Relaxed structures from a DFT study of Al on Pd's site paired with one Pd vacancy in Pd2Al3 (P-3m1)

They can include metastable forms and reference structures, such as a clean host or a free molecule. Learned potentials proposed many of the starting structures, and made any amorphous part.

A periodic cell (Al82Pd52), relaxed in r2SCAN:
134
Lattice="12.6537 0 0 -6.3269 10.9584 0 0 0 15.4867" pbc="T T T"
Al 0.002 0.061 -0.001
Al -2.06 3.625 0.013
Al -0.016 7.3 0.039
Al 4.199 7.285 0.048
Al 8.419 7.313 0.043
Al -2.135 10.955 0.04
Al 6.286 3.646 0.056
Al 2.095 10.952 0.075
Al 1.883 3.516 0.496
Pd 8.444 2.446 0.843
Pd -2.121 6.057 0.834
Pd 6.3 6.075 0.833
Pd -0.016 9.739 0.838
Pd 4.231 9.752 0.841
Pd 4.165 2.423 0.888
Pd 2.088 6.055 0.857
Pd -4.258 9.776 0.861
Al 10.513 1.209 1.846
Al -2.114 8.51 1.847
Al 6.331 1.218 1.861
Al -0.057 4.945 1.867
Al 4.22 4.88 1.855
Al 8.416 4.862 1.858
Al 2.106 8.516 1.858
Al 6.299 8.505 1.852
Al 2.09 1.171 1.961
Al 0.068 2.434 3.275
Al 4.249 2.442 3.388
Al 8.423 2.425 3.368
Al -2.13 6.105 3.371
Al 2.113 6.096 3.375
Al 6.309 6.087 3.368
Al -4.22 9.687 3.374
Al -0.003 9.737 3.36
Al 4.21 9.729 3.362
Pd 10.6 1.219 4.34
Pd 6.308 1.2 4.382
Pd 0.015 4.836 4.36
Pd 4.191 4.848 4.38
Pd 8.432 4.867 4.375
Pd -2.115 8.546 4.371
Pd 2.106 8.526 4.378
Pd 6.327 8.548 4.372
Al 0.064 0.037 5.221
Al 4.151 0.033 5.216
Al 8.45 0.008 5.164
Al 2.105 3.582 5.239
Al 6.331 3.652 5.188
Al 10.543 3.65 5.176
Al -0.007 7.294 5.17
Al 4.218 7.303 5.177
Al 8.429 7.295 5.194
Pd -0.001 2.435 5.975
Pd 4.213 2.428 5.984
Pd 8.446 2.427 5.993
Pd -2.109 6.084 5.989
Pd 2.102 6.083 5.997
Pd 6.32 6.088 5.996
Pd -4.221 9.739 5.977
Pd -0.003 9.738 5.994
Pd 4.222 9.75 5.994
Al 2.102 1.216 6.926
Al 6.334 1.21 7.01
Al 10.548 1.221 7.005
Al -0.006 4.868 7.006
Al 4.214 4.87 7.011
Al 8.433 4.866 7.013
Al -2.105 8.517 7.01
Al 2.105 8.526 7.007
Al 6.32 8.518 7.013
Al 0.004 2.421 8.515
Al 4.208 2.417 8.509
Al 8.439 2.436 8.519
Al -2.118 6.085 8.515
Al 2.101 6.094 8.517
Al 6.326 6.087 8.518
Al -4.224 9.749 8.503
Al -0.008 9.735 8.514
Al 4.221 9.743 8.515
Pd 2.103 1.206 9.512
Pd 6.324 1.214 9.531
Pd 10.549 1.22 9.54
Pd -0.013 4.87 9.529
Pd 4.217 4.87 9.528
Pd 8.431 4.866 9.538
Pd -2.116 8.519 9.535
Pd 2.105 8.524 9.532
Pd 6.321 8.522 9.539
Al 2.105 3.646 10.206
Al -0.005 0.012 10.345
Al 4.214 0.001 10.326
Al 8.433 -0.001 10.34
Al 6.319 3.642 10.338
Al -0.001 7.306 10.336
Al 4.204 7.305 10.34
Al 8.426 7.301 10.325
Al 10.55 3.641 10.354
Pd 4.185 2.444 11.183
Pd 8.433 2.433 11.163
Pd 0.045 2.463 11.231
Pd -2.133 6.093 11.163
Pd 2.099 6.05 11.188
Pd 6.329 6.09 11.166
Pd -4.226 9.718 11.159
Pd -0.007 9.738 11.163
Pd 4.215 9.741 11.161
Al 2.109 1.095 12.149
Al 6.344 1.2 12.162
Al 10.532 1.212 12.176
Al -0.11 4.929 12.157
Al 4.294 4.909 12.151
Al 8.422 4.867 12.186
Al -2.12 8.523 12.18
Al 6.32 8.518 12.185
Al 2.102 8.552 12.16
Al 2.072 3.631 13.15
Al 4.349 2.339 13.708
Al 8.421 2.436 13.691
Al -2.143 6.094 13.703
Al 6.306 6.077 13.707
Al 2.094 6.253 13.704
Al -4.229 9.723 13.705
Al -0.014 9.737 13.688
Al 4.208 9.736 13.687
Al -0.144 2.353 13.81
Pd 6.332 1.205 14.721
Pd 10.513 1.203 14.729
Pd 2.099 1.295 14.684
Pd 0.057 4.82 14.688
Pd 4.084 4.787 14.667
Pd 8.415 4.864 14.711
Pd -2.128 8.524 14.71
Pd 2.102 8.543 14.713
Pd 6.311 8.52 14.707

A periodic cell (Al82Pd52), relaxed in r2SCAN:
134
Lattice="12.6537 0 0 -6.3269 10.9584 0 0 0 15.4867" pbc="T T T"
Pd 4.197 2.471 0.799
Pd 8.456 2.471 0.8
Pd -2.106 6.078 0.792
Pd 2.105 6.077 0.793
Pd 6.327 6.087 0.798
Pd -4.256 9.784 0.82
Pd 0 9.757 0.793
Pd 4.256 9.784 0.82
Al 6.326 1.249 1.806
Al 2.145 1.293 1.766
Al 10.51 1.294 1.766
Al -0.001 4.92 1.788
Al 4.22 4.889 1.815
Al 8.433 4.889 1.815
Al 6.327 8.427 1.779
Al -2.081 8.512 1.786
Al 2.08 8.512 1.786
Al 0 0.001 2.855
Al 4.229 2.453 3.326
Al 8.424 2.453 3.326
Al -0.002 2.595 3.335
Al -2.118 6.109 3.318
Al 2.117 6.109 3.318
Al 6.326 6.109 3.336
Al -4.045 9.662 3.332
Al 4.045 9.662 3.332
Al 0 9.761 3.314
Pd 2.028 1.199 4.299
Pd 6.326 1.234 4.337
Pd 10.625 1.199 4.3
Pd -0.001 4.89 4.334
Pd 4.212 4.889 4.337
Pd 8.441 4.889 4.337
Pd 6.326 8.684 4.288
Pd -2.082 8.52 4.351
Pd 2.081 8.52 4.351
Al 4.214 0.024 5.149
Al 8.439 0.024 5.149
Al -2.052 3.622 5.135
Al 2.052 3.622 5.134
Al 6.326 3.674 5.142
Al -4.229 7.335 5.157
Al 0 7.309 5.19
Al 4.228 7.335 5.157
Al 0 0.29 5.663
Pd 4.188 2.462 5.948
Pd 8.465 2.462 5.948
Pd 6.326 6.128 5.95
Pd -2.106 6.072 5.957
Pd 2.104 6.072 5.957
Pd -4.235 9.781 5.972
Pd 0 9.757 5.954
Pd 4.234 9.781 5.972
Al 2.192 1.237 6.989
Al 6.326 1.235 6.963
Al 10.461 1.237 6.989
Al 0 4.879 6.957
Al 4.219 4.896 6.969
Al 8.434 4.896 6.969
Al -2.114 8.534 6.975
Al 2.113 8.534 6.975
Al 6.326 8.531 6.97
Al 0 2.393 8.384
Al 4.242 2.465 8.484
Al 8.411 2.465 8.484
Al -2.112 6.105 8.477
Al 2.111 6.105 8.477
Al 6.326 6.109 8.48
Al -4.214 9.746 8.492
Al 4.214 9.746 8.492
Al 0 9.755 8.476
Pd 2.11 1.241 9.489
Pd 6.326 1.233 9.488
Pd 10.543 1.241 9.489
Pd 0 4.856 9.463
Pd 4.219 4.887 9.49
Pd 8.434 4.887 9.49
Pd -2.105 8.535 9.498
Pd 2.104 8.535 9.498
Pd 6.326 8.544 9.497
Al 0 0.022 10.326
Al 4.215 0.018 10.302
Al 8.438 0.018 10.302
Al -2.108 3.664 10.32
Al 2.107 3.664 10.32
Al 6.327 3.674 10.316
Al -4.219 7.321 10.307
Al 0 7.303 10.293
Al 4.218 7.321 10.307
Pd 0 2.448 11.12
Pd 4.22 2.451 11.115
Pd 8.433 2.451 11.115
Pd -2.105 6.095 11.112
Pd 2.104 6.095 11.112
Pd 6.327 6.106 11.119
Pd -4.218 9.761 11.12
Pd 0 9.755 11.116
Pd 4.217 9.76 11.12
Al 2.095 1.243 12.136
Al 6.327 1.229 12.131
Al 10.558 1.243 12.136
Al 0 4.865 12.129
Al 4.219 4.886 12.136
Al 8.434 4.886 12.136
Al -2.108 8.541 12.129
Al 2.107 8.541 12.129
Al 6.326 8.545 12.138
Al 4.227 2.453 13.636
Al 8.427 2.453 13.637
Al -2.113 6.105 13.633
Al 2.113 6.106 13.633
Al 6.327 6.111 13.642
Al -4.22 9.762 13.644
Al 0 9.76 13.637
Al 4.219 9.762 13.644
Al -0.001 2.452 13.71
Pd 2.12 1.239 14.66
Pd 6.326 1.236 14.662
Pd 10.533 1.238 14.66
Pd 0 4.896 14.657
Pd 4.217 4.887 14.659
Pd 8.436 4.887 14.659
Pd -2.112 8.538 14.652
Pd 2.112 8.538 14.653
Pd 6.327 8.556 14.658
Al 0 0.131 15.436
Al -2.04 3.639 15.427
Al 2.04 3.64 15.425
Al 0 7.327 15.45
Al 4.219 0.01 15.466
Al 8.434 0.01 15.466
Al 6.327 3.662 15.463
Al -4.213 7.328 15.463
Al 4.213 7.328 15.463

A periodic cell (Al82Pd52), relaxed in r2SCAN:
134
Lattice="12.6537 0 0 -6.3269 10.9584 0 0 0 15.4867" pbc="T T T"
Al 4.216 0.001 0.004
Al 8.435 0.001 0.004
Al 6.326 3.651 0.03
Al -4.216 7.308 0.03
Al -0.001 7.306 0.004
Al 4.215 7.308 0.03
Al -0.001 2.436 0.434
Pd 4.221 2.446 0.825
Pd 8.432 2.446 0.825
Pd -2.119 6.087 0.825
Pd 2.119 6.088 0.825
Pd 6.326 6.089 0.812
Pd -4.225 9.734 0.825
Pd -0.001 9.742 0.818
Pd 4.224 9.734 0.825
Al 2.175 1.18 1.842
Al 6.326 1.217 1.834
Al 10.478 1.18 1.842
Al 0 4.948 1.841
Al 4.216 4.871 1.831
Al 8.436 4.871 1.831
Al -2.108 8.525 1.834
Al 2.107 8.525 1.834
Al 6.326 8.526 1.831
Al -0.001 2.436 3.257
Al 4.233 2.452 3.346
Al 8.419 2.452 3.345
Al -2.131 6.095 3.345
Al 2.13 6.095 3.345
Al 6.326 6.089 3.335
Al -4.224 9.72 3.345
Al -0.001 9.742 3.339
Al 4.223 9.72 3.345
Pd 2.091 1.228 4.331
Pd 10.561 1.228 4.331
Pd -0.001 4.851 4.33
Pd 6.326 1.221 4.36
Pd 4.217 4.871 4.36
Pd 8.435 4.871 4.36
Pd -2.112 8.523 4.36
Pd 2.11 8.523 4.36
Pd 6.326 8.524 4.36
Al 4.21 0.005 5.148
Al 8.442 0.005 5.148
Al -0.001 7.298 5.148
Al -0.001 0.001 5.167
Al -2.11 3.654 5.166
Al 2.108 3.654 5.167
Al 6.326 3.652 5.176
Al -4.218 7.307 5.176
Al 4.216 7.307 5.176
Pd -0.001 2.436 5.959
Pd 4.205 2.428 5.982
Pd 8.447 2.428 5.982
Pd -2.097 6.083 5.981
Pd 2.095 6.083 5.982
Pd 6.326 6.089 5.968
Pd -0.001 9.742 5.972
Pd -4.218 9.756 5.982
Pd 4.216 9.756 5.982
Al 2.106 1.22 7
Al 6.326 1.209 6.988
Al 10.546 1.22 7
Al -0.001 4.869 7
Al 4.212 4.869 6.988
Al 8.439 4.869 6.988
Al -2.102 8.529 6.988
Al 2.1 8.529 6.988
Al 6.326 8.53 6.988
Al -0.001 2.436 8.454
Al 4.225 2.429 8.502
Al 8.426 2.429 8.502
Al -2.108 6.1 8.502
Al 2.106 6.099 8.502
Al 6.325 6.089 8.478
Al -4.209 9.738 8.502
Al -0.001 9.742 8.497
Al 4.207 9.738 8.502
Pd 6.325 1.212 9.511
Pd 4.239 4.884 9.503
Pd 8.412 4.884 9.502
Pd -2.105 8.527 9.51
Pd 2.102 8.527 9.51
Pd 6.326 8.499 9.502
Pd 2.048 1.253 9.57
Pd 10.603 1.253 9.57
Pd -0.001 4.802 9.57
Al 4.211 0.004 10.325
Al 8.44 0.004 10.325
Al 6.325 3.647 10.33
Al 2.176 3.693 10.252
Al 10.475 3.694 10.251
Al -4.213 7.31 10.329
Al -0.001 7.3 10.325
Al 4.211 7.31 10.33
Al 6.325 10.88 10.251
Pd 4.217 2.435 11.141
Pd 8.433 2.436 11.141
Pd -2.111 6.09 11.141
Pd 2.108 6.09 11.141
Pd 6.326 6.089 11.12
Pd -4.218 9.741 11.141
Pd -0.001 9.742 11.139
Pd 4.215 9.741 11.141
Al -0.002 2.436 11.213
Al 4.221 4.874 12.147
Al 8.43 4.874 12.147
Al 6.326 8.519 12.147
Al 2.193 1.169 12.226
Al 6.326 1.212 12.152
Al 10.457 1.169 12.226
Al -0.001 4.971 12.226
Al -2.105 8.527 12.151
Al 2.102 8.527 12.151
Al 6.326 6.089 13.637
Al 4.24 2.435 13.669
Al 8.411 2.435 13.669
Al -2.121 6.11 13.669
Al 2.119 6.11 13.669
Al -4.206 9.722 13.669
Al -0.001 9.742 13.664
Al 4.204 9.722 13.669
Pd 6.326 1.218 14.679
Pd 4.255 4.893 14.662
Pd 8.397 4.894 14.662
Pd -2.11 8.524 14.679
Pd 2.108 8.525 14.679
Pd 6.326 8.48 14.662
Pd 2.097 1.225 14.751
Pd 10.553 1.224 14.751
Pd 0 4.861 14.75
Al 2.194 3.704 15.287
Al 10.458 3.704 15.285
Al 6.326 10.86 15.286

A periodic cell (Al82Pd52), relaxed in r2SCAN:
134
Lattice="12.6537 0 0 -6.3269 10.9584 0 0 0 15.4867" pbc="T T T"
Al 4.215 0.007 0
Al 8.445 0.006 0.003
Al 0.004 7.3 0
Al 6.361 3.623 0.085
Al 4.208 7.351 0.086
Al 0.352 2.639 0.649
Pd 8.471 2.432 0.816
Pd 4.218 2.501 0.769
Pd -2.13 6.094 0.822
Pd 2.165 6.056 0.769
Pd 6.268 6.055 0.777
Pd -4.224 9.721 0.822
Pd 0 9.742 0.814
Pd 4.232 9.774 0.816
Al 6.318 1.216 1.817
Al 10.562 1.228 1.82
Al 8.434 4.874 1.83
Al -2.104 8.526 1.829
Al 2.103 8.517 1.817
Al 6.329 8.521 1.83
Al 2.264 1.139 1.852
Al 4.215 4.869 1.926
Al 0.008 5.045 1.852
Al 4.245 2.445 3.337
Al 8.432 2.442 3.334
Al 0.034 2.456 3.314
Al -2.132 6.099 3.347
Al 2.13 6.108 3.337
Al 6.329 6.09 3.336
Al -4.22 9.716 3.347
Al 0.001 9.742 3.335
Al 4.221 9.736 3.334
Pd 2.11 1.226 4.338
Pd 6.333 1.221 4.345
Pd 10.575 1.236 4.32
Pd 0.007 4.868 4.338
Pd 2.114 8.528 4.345
Pd 4.218 4.871 4.39
Pd 8.431 4.874 4.35
Pd -2.108 8.525 4.355
Pd 6.327 8.518 4.35
Al 8.448 0.008 5.147
Al 0.008 -0.001 5.167
Al 4.219 0.003 5.161
Al -2.106 3.662 5.167
Al 2.114 3.656 5.184
Al 6.331 3.653 5.175
Al -4.219 7.306 5.177
Al 0.002 7.306 5.161
Al 4.219 7.31 5.175
Pd 0.007 2.44 5.97
Pd 4.219 2.43 5.975
Pd 8.448 2.434 5.966
Pd -2.108 6.09 5.975
Pd 2.104 6.093 5.975
Pd 6.33 6.091 5.984
Pd -4.216 9.742 5.975
Pd 0.006 9.745 5.97
Pd 4.222 9.753 5.966
Al 2.114 1.213 6.988
Al 6.332 1.215 6.986
Al 10.55 1.221 6.979
Al -0.002 4.878 6.988
Al 4.218 4.871 7.004
Al 8.436 4.872 6.995
Al -2.104 8.527 6.991
Al 2.109 8.53 6.986
Al 6.328 8.524 6.995
Al 0 2.436 8.483
Al 4.221 2.429 8.499
Al 8.436 2.435 8.492
Al -2.114 6.092 8.501
Al 2.105 6.094 8.499
Al 6.322 6.086 8.507
Al -4.218 9.736 8.501
Al -0.005 9.739 8.495
Al 4.217 9.742 8.492
Pd 2.114 1.215 9.511
Pd 6.326 1.218 9.512
Pd 10.542 1.216 9.502
Pd -0.001 4.877 9.511
Pd 4.211 4.867 9.517
Pd 8.424 4.873 9.521
Pd -2.115 8.521 9.517
Pd 2.108 8.524 9.512
Pd 6.323 8.513 9.521
Al 4.216 0.001 10.326
Al 8.437 0.002 10.309
Al 6.324 3.646 10.32
Al 2.105 3.651 10.302
Al 10.541 3.654 10.312
Al -0.001 7.304 10.326
Al 4.21 7.308 10.32
Al 8.424 7.299 10.34
Al 6.326 10.956 10.312
Pd 0.001 2.436 11.097
Pd 4.211 2.439 11.148
Pd 8.441 2.433 11.136
Pd -2.115 6.087 11.142
Pd 2.108 6.081 11.148
Pd -4.223 9.738 11.142
Pd -0.001 9.741 11.132
Pd 4.218 9.747 11.136
Pd 6.297 6.071 11.167
Al 2.088 1.2 12.149
Al 6.35 1.208 12.139
Al -0.026 4.863 12.149
Al 2.111 8.549 12.139
Al 10.543 1.217 12.151
Al 4.184 4.851 12.173
Al 8.44 4.866 12.153
Al -2.11 8.523 12.152
Al 6.324 8.53 12.153
Al 4.21 2.263 13.635
Al 0.003 2.438 13.561
Al 1.955 6.168 13.635
Al 8.438 2.433 13.656
Al -2.1 6.091 13.669
Al 6.31 6.079 13.667
Al -4.211 9.748 13.669
Al -0.004 9.739 13.657
Al 4.216 9.745 13.656
Pd 6.348 1.213 14.665
Pd 2.054 1.252 14.718
Pd 10.604 1.252 14.71
Pd 0.001 4.807 14.718
Pd 8.402 4.875 14.671
Pd -2.109 8.524 14.673
Pd 2.115 8.545 14.665
Pd 6.313 8.492 14.671
Al 3.868 4.669 14.838
Al 10.512 3.684 15.401
Al 6.337 10.915 15.402
Al 8.427 7.301 15.484

A periodic cell (Al82Pd52), relaxed in r2SCAN:
134
Lattice="12.6537 0 0 -6.3269 10.9584 0 0 0 15.4867" pbc="T T T"
Al 6.523 3.634 0.028
Al 8.438 7.26 0.049
Al -0.222 2.552 0.717
Pd 4.229 2.447 0.811
Pd -2.123 6.063 0.8
Pd 2.128 6.089 0.807
Pd 6.333 6.062 0.794
Pd -4.228 9.764 0.807
Pd 0.009 9.761 0.802
Pd 4.203 9.753 0.805
Al 10.29 1.109 1.815
Al 2.117 1.226 1.814
Al 6.348 1.217 1.803
Al 4.228 4.87 1.828
Al 8.366 4.919 1.76
Al -2.099 8.537 1.817
Al 2.106 8.529 1.825
Al 6.316 8.52 1.822
Al 0.065 5.088 1.856
Pd -2.08 3.615 2.426
Al 4.224 2.442 3.329
Al 8.344 2.454 3.295
Al 6.326 6.1 3.337
Al -4.219 9.733 3.326
Al -0.005 9.739 3.331
Al 4.231 9.721 3.342
Al 0.064 2.407 3.372
Al 2.151 6.105 3.353
Al -2.139 6.168 3.355
Pd 2.109 1.22 4.335
Pd 6.326 1.224 4.335
Pd 10.542 1.243 4.319
Pd -0.01 4.86 4.346
Pd 8.445 4.863 4.33
Pd 4.228 4.872 4.356
Pd -2.112 8.537 4.353
Pd 2.114 8.53 4.353
Pd 6.329 8.527 4.354
Al 4.222 0.008 5.162
Al 8.441 0.006 5.161
Al 12.644 0.003 5.166
Al 2.114 3.664 5.174
Al 6.331 3.662 5.181
Al 10.539 3.66 5.242
Al 0.007 7.306 5.151
Al 4.221 7.309 5.157
Al 8.433 7.302 5.162
Pd 0.005 2.434 5.989
Pd 4.216 2.435 5.968
Pd 8.43 2.431 5.975
Pd -2.105 6.101 5.982
Pd 2.114 6.094 5.981
Pd 6.325 6.095 5.979
Pd 0.002 9.746 5.97
Pd 4.217 9.745 5.974
Pd -4.219 9.751 5.968
Al 2.116 1.214 6.992
Al 6.325 1.214 6.991
Al 10.539 1.216 6.989
Al 0.004 4.88 6.997
Al 4.221 4.87 6.996
Al 8.434 4.873 6.993
Al -2.107 8.535 6.995
Al 2.104 8.529 6.993
Al 6.334 8.529 6.993
Al -0.003 2.434 8.496
Al 4.222 2.433 8.495
Al 8.437 2.433 8.505
Al -2.109 6.085 8.507
Al 2.112 6.09 8.505
Al 6.335 6.083 8.505
Al -4.216 9.739 8.497
Al 0.006 9.737 8.5
Al 4.218 9.738 8.5
Pd 2.114 1.214 9.511
Pd 6.329 1.213 9.517
Pd 10.542 1.212 9.511
Pd -0.002 4.874 9.516
Pd 4.228 4.872 9.518
Pd 8.441 4.867 9.521
Pd -2.106 8.516 9.521
Pd 2.115 8.517 9.518
Pd 6.33 8.512 9.515
Al 8.437 0.002 10.33
Al 6.334 3.646 10.322
Al 10.54 3.647 10.319
Al 2.113 3.652 10.325
Al -4.212 7.301 10.319
Al -0.003 7.299 10.332
Al 4.232 7.295 10.347
Al -6.324 10.954 10.325
Al -2.109 10.956 10.31
Pd -0.002 2.435 11.105
Pd 4.222 2.435 11.138
Pd 2.111 6.085 11.144
Pd -4.215 9.737 11.141
Pd 0.002 9.736 11.142
Pd 4.219 9.738 11.138
Pd 8.435 2.435 11.159
Pd -2.118 6.074 11.165
Pd 6.359 6.067 11.163
Al 2.124 1.209 12.146
Al 6.314 1.2 12.147
Al -2.104 8.533 12.148
Al 6.327 8.529 12.147
Al 10.539 1.202 12.154
Al 8.47 4.825 12.243
Al 0.016 4.872 12.16
Al 4.214 4.866 12.155
Al 2.108 8.523 12.158
Al 0.02 2.421 13.564
Al 4.223 2.436 13.658
Al 8.401 2.361 13.692
Al -2.065 6.12 13.664
Al 2.12 6.088 13.67
Al 6.327 6.088 13.664
Al -4.212 9.736 13.657
Al -0.009 9.741 13.666
Al 4.22 9.732 13.661
Pd 2.073 1.244 14.693
Pd 6.32 1.249 14.678
Pd 10.592 1.299 14.722
Pd -0.046 4.771 14.727
Pd 4.281 4.86 14.672
Pd -2.131 8.51 14.676
Pd 2.11 8.527 14.675
Pd 6.353 8.485 14.666
Al 10.055 3.792 15.218
Al 8.425 0.065 15.434
Al 2.162 3.683 15.405
Al 6.321 10.903 15.398
Al 4.215 0.003 15.476
Al 0.001 7.312 15.47
Al 4.223 7.311 15.48

A periodic cell (Al82Pd52), relaxed in r2SCAN:
134
Lattice="12.6537 0 0 -6.3269 10.9584 0 0 0 15.4867" pbc="T T T"
Al -4.214 7.317 0.016
Al -0.001 7.274 0.031
Al 4.223 7.314 0.005
Al -0.077 2.417 0.774
Pd 4.211 2.455 0.814
Pd -2.101 6.056 0.786
Pd 2.12 6.108 0.794
Pd 6.322 6.062 0.813
Pd -4.215 9.749 0.807
Pd 0.017 9.766 0.806
Pd 4.193 9.756 0.808
Al 0.087 4.982 1.728
Al 10.316 1.114 1.821
Al 6.356 1.229 1.8
Al 4.219 4.878 1.828
Al 8.391 4.901 1.788
Al -2.096 8.532 1.817
Al 2.108 8.536 1.827
Al 6.316 8.512 1.824
Al 2.179 1.174 1.854
Pd -2.019 3.619 2.495
Al 4.233 2.445 3.336
Al 8.361 2.432 3.299
Al 2.127 6.096 3.335
Al 6.326 6.091 3.34
Al -2.105 6.162 3.341
Al -4.215 9.716 3.339
Al -0.002 9.743 3.327
Al 4.236 9.719 3.345
Al 0.088 2.375 3.406
Pd 6.33 1.221 4.339
Pd 10.546 1.235 4.33
Pd 0.002 4.852 4.319
Pd 8.454 4.851 4.326
Pd 2.126 1.206 4.359
Pd 4.226 4.869 4.356
Pd -2.102 8.528 4.352
Pd 2.115 8.529 4.355
Pd 6.332 8.519 4.354
Al 0.011 7.298 5.138
Al 4.232 -0.001 5.17
Al 8.444 0.003 5.167
Al 2.117 3.66 5.17
Al 6.334 3.657 5.185
Al 4.221 7.305 5.151
Al 8.439 7.295 5.161
Al 6.324 10.95 5.18
Al -2.101 3.655 5.264
Pd 0.014 2.424 6.001
Pd 4.223 2.431 5.974
Pd 8.434 2.428 5.979
Pd -2.102 6.095 5.976
Pd 2.111 6.089 5.972
Pd 6.331 6.089 5.973
Pd -4.211 9.738 5.975
Pd 0.006 9.742 5.971
Pd 4.22 9.742 5.976
Al 2.122 1.208 7.004
Al 6.328 1.212 6.995
Al 10.544 1.214 6.997
Al 0.009 4.872 6.989
Al 4.216 4.866 6.991
Al 8.439 4.871 6.99
Al -2.103 8.529 6.995
Al 2.105 8.524 6.991
Al 6.336 8.527 6.991
Al 0 2.436 8.508
Al 4.223 2.434 8.501
Al 8.438 2.435 8.508
Al -2.105 6.084 8.503
Al 2.106 6.085 8.499
Al 6.33 6.089 8.492
Al -4.217 9.736 8.503
Al 0.003 9.743 8.498
Al 4.221 9.742 8.499
Pd 2.112 1.215 9.523
Pd 6.327 1.218 9.52
Pd 10.546 1.217 9.519
Pd 0 4.873 9.517
Pd 4.213 4.871 9.509
Pd 8.441 4.873 9.513
Pd -2.108 8.518 9.522
Pd 2.111 8.519 9.513
Pd 6.328 8.523 9.511
Al 0.001 0.003 10.332
Al 4.221 0 10.323
Al 8.435 0.004 10.331
Al 6.329 3.648 10.336
Al 2.11 3.655 10.31
Al 10.542 3.652 10.322
Al -4.211 7.302 10.333
Al 0.001 7.305 10.308
Al 4.21 7.303 10.333
Pd 0 2.443 11.13
Pd 4.211 2.436 11.145
Pd 6.323 6.089 11.116
Pd -4.218 9.74 11.147
Pd 0.002 9.738 11.139
Pd 4.22 9.743 11.136
Pd 8.441 2.434 11.159
Pd -2.094 6.079 11.161
Pd 2.095 6.082 11.155
Al 4.226 4.865 12.146
Al 8.418 4.858 12.143
Al -2.107 8.534 12.148
Al 2.11 8.54 12.147
Al 6.327 8.521 12.147
Al 2.117 1.203 12.161
Al 6.335 1.223 12.156
Al 10.524 1.21 12.165
Al 0.002 4.883 12.21
Al 0.013 2.479 13.595
Al 6.3 6.085 13.639
Al 4.214 2.437 13.664
Al 8.419 2.43 13.736
Al -2.14 6.117 13.663
Al 2.141 6.118 13.661
Al -4.205 9.737 13.664
Al 0 9.743 13.659
Al 4.208 9.726 13.657
Pd 6.309 1.219 14.676
Pd 2.04 1.289 14.721
Pd 10.634 1.277 14.719
Pd 4.208 4.868 14.668
Pd 8.4 4.901 14.651
Pd -2.09 8.521 14.675
Pd 2.093 8.525 14.667
Pd 6.327 8.485 14.669
Al 10.413 3.681 15.35
Al 8.435 0.083 15.418
Al 2.054 3.745 15.425
Al 6.333 10.856 15.393
Al 4.206 0.01 15.472
Al 6.38 3.613 15.461
